Relaxed structures from a DFT study of Mo on W's site in WSe2 (P63/mmc); 2H polytype, at the measured lattice

They can include metastable forms, forms that only their symmetry keeps from distorting, and reference structures, such as a clean host or a free molecule. Many lattices were held, and may come from another functional. Learned potentials proposed many of the starting structures, and made any amorphous part.

A supercell with the defect (1 Mo, 80 Se and 39 W atoms), relaxed in r2SCAN:
120
Lattice="6.564 -11.3692 0 3.282 0 12.96 -11.487 -8.5269 0" pbc="T T T"
Se -3.284 -18.949 1.571
Se -4.925 -16.107 1.571
Se -1.643 -16.107 1.571
Se -6.566 -13.264 1.571
Se -3.284 -13.265 1.571
Se -0.002 -13.265 1.571
Se 3.28 -13.265 1.571
Se -8.207 -10.422 1.571
Se -4.925 -10.422 1.571
Se -1.643 -10.423 1.571
Se 1.639 -10.423 1.571
Se 4.921 -10.422 1.571
Se -6.566 -7.58 1.571
Se -3.284 -7.58 1.571
Se -0.002 -7.58 1.571
Se 3.28 -7.58 1.571
Se -4.925 -4.738 1.571
Se -1.643 -4.738 1.571
Se 1.639 -4.738 1.571
Se -0.002 -1.895 1.571
W -4.925 -18.002 3.24
W -1.643 -18.001 3.24
W -6.566 -15.159 3.24
W -3.284 -15.159 3.24
W -0.002 -15.159 3.24
W -8.207 -12.317 3.24
W -4.925 -12.317 3.24
W -1.643 -12.317 3.24
W 1.639 -12.317 3.24
W 4.921 -12.317 3.24
W -9.848 -9.475 3.24
W -6.566 -9.474 3.24
W -3.284 -9.475 3.24
W -0.002 -9.475 3.24
W 3.28 -9.475 3.24
W -4.925 -6.632 3.24
W -1.643 -6.632 3.24
W 1.639 -6.633 3.24
W -3.284 -3.79 3.24
W -0.002 -3.79 3.24
Se -3.284 -18.949 4.909
Se -4.925 -16.107 4.909
Se -1.643 -16.107 4.909
Se -6.566 -13.265 4.909
Se -3.284 -13.264 4.909
Se -0.002 -13.264 4.909
Se 3.28 -13.264 4.909
Se -8.206 -10.422 4.909
Se -4.925 -10.422 4.909
Se -1.643 -10.422 4.909
Se 1.639 -10.422 4.909
Se 4.921 -10.422 4.909
Se -6.566 -7.58 4.909
Se -3.284 -7.58 4.909
Se -0.002 -7.58 4.909
Se 3.28 -7.58 4.909
Se -4.925 -4.737 4.909
Se -1.642 -4.737 4.909
Se 1.64 -4.738 4.909
Se -0.002 -1.895 4.909
Se -1.637 -18.004 8.052
Se -3.279 -15.159 8.051
Se 0.003 -15.16 8.051
Se 3.287 -15.159 8.051
Se -4.923 -12.315 8.053
Se -1.639 -12.317 8.051
Se 1.644 -12.317 8.051
Se 4.925 -12.316 8.05
Se -6.561 -9.475 8.052
Se -3.278 -9.473 8.051
Se 0.004 -9.475 8.051
Se 3.284 -9.475 8.05
Se 6.566 -9.474 8.05
Se -4.918 -6.632 8.051
Se -1.636 -6.631 8.05
Se 1.645 -6.634 8.051
Se 4.926 -6.633 8.051
Se 0.007 -3.788 8.052
Se 3.285 -3.79 8.052
Se 1.645 -0.947 8.052
W -1.637 -16.108 9.72
W 1.646 -16.106 9.72
W -3.28 -13.264 9.72
W 0.003 -13.265 9.72
W 3.285 -13.265 9.72
W -4.92 -10.418 9.72
W -1.637 -10.422 9.72
W 1.644 -10.422 9.72
W 4.925 -10.422 9.719
W 8.205 -10.425 9.719
W -6.557 -7.583 9.72
W -3.277 -7.579 9.72
W 0.003 -7.58 9.72
W 3.285 -7.581 9.719
W 6.567 -7.58 9.72
W -1.636 -4.736 9.72
W 1.649 -4.739 9.719
W 4.922 -4.739 9.72
W 0.005 -1.891 9.719
Mo 3.285 -1.895 9.72
Se -1.637 -18.005 11.387
Se -3.278 -15.16 11.388
Se 0.004 -15.16 11.389
Se 3.287 -15.159 11.389
Se -4.922 -12.315 11.387
Se -1.638 -12.317 11.389
Se 1.644 -12.317 11.389
Se 4.926 -12.316 11.389
Se -6.56 -9.475 11.387
Se -3.277 -9.473 11.389
Se 0.004 -9.474 11.389
Se 3.285 -9.475 11.389
Se 6.566 -9.475 11.389
Se -4.917 -6.632 11.389
Se -1.636 -6.631 11.389
Se 1.646 -6.633 11.389
Se 4.926 -6.634 11.389
Se 0.007 -3.788 11.387
Se 3.286 -3.79 11.387
Se 1.645 -0.948 11.387
